Relaxed point defects in MgZnSe2 (Pna21)

Each is one defect in a periodic cell, named by the atoms that it adds and removes. Nearby atoms may have rearranged, and its site needn't be the most stable one. Unless it was free, the lattice is the bulk crystal's, which may come from another functional.

Na in place of one Mg atom (Mg11NaSe24Zn12, charge +1), relaxed in r2SCAN+rVV10:
48
Lattice="-7.0802 0 6.6782 0 -8.2008 6.6782 7.0802 8.2008 6.6782" pbc="T T T"
Se 0.554 0.993 2.376
Zn -0.438 -1.075 3.171
Se 0.207 -1.189 5.608
Se -0.783 -5.406 5.769
Se 2.98 1.324 5.855
Se 3.102 5.185 5.925
Se -0.648 2.84 5.987
Mg -3.21 -1.033 6.634
Zn 0.778 0.978 6.736
Zn 4.239 3.214 6.712
Zn -2.781 2.624 6.979
Na 0.363 -3.52 7.217
Se -6.5 -3.091 9.02
Se -2.845 -0.988 9.121
Se 4.057 3.135 9.125
Se 0.654 5.175 9.128
Se -3.025 -4.924 9.182
Se 0.57 0.896 9.154
Se -3.015 3.213 9.23
Se 4.168 -1.047 9.25
Se 4.252 7.193 9.359
Se 0.623 -3.087 9.813
Zn -4.24 -2.881 9.83
Mg -4.154 -7.091 9.909
Mg -0.546 3.067 9.947
Zn 2.971 5.155 9.921
Mg -4.155 1.054 10.005
Mg 6.444 3.047 9.96
Mg -0.672 -5.228 10.115
Zn -0.57 -1.025 10.126
Mg 2.958 1.037 10.096
Zn 2.996 -2.945 10.175
Se -4.767 -2.442 12.266
Se 3.083 5.013 12.385
Se -0.499 7.129 12.418
Se -4.22 -7.059 12.501
Se -0.595 2.939 12.498
Se -0.702 -1.004 12.558
Se 2.841 1.04 12.652
Mg 0.617 -3.115 13.188
Mg 0.659 5.018 13.162
Zn -6.589 -7.239 13.28
Mg 4.253 -0.936 13.448
Mg -3.068 -0.798 13.409
Zn 0.51 0.947 13.387
Zn 4.092 3 13.387
Se 0.527 0.942 15.812
Zn -0.561 -1.073 16.653
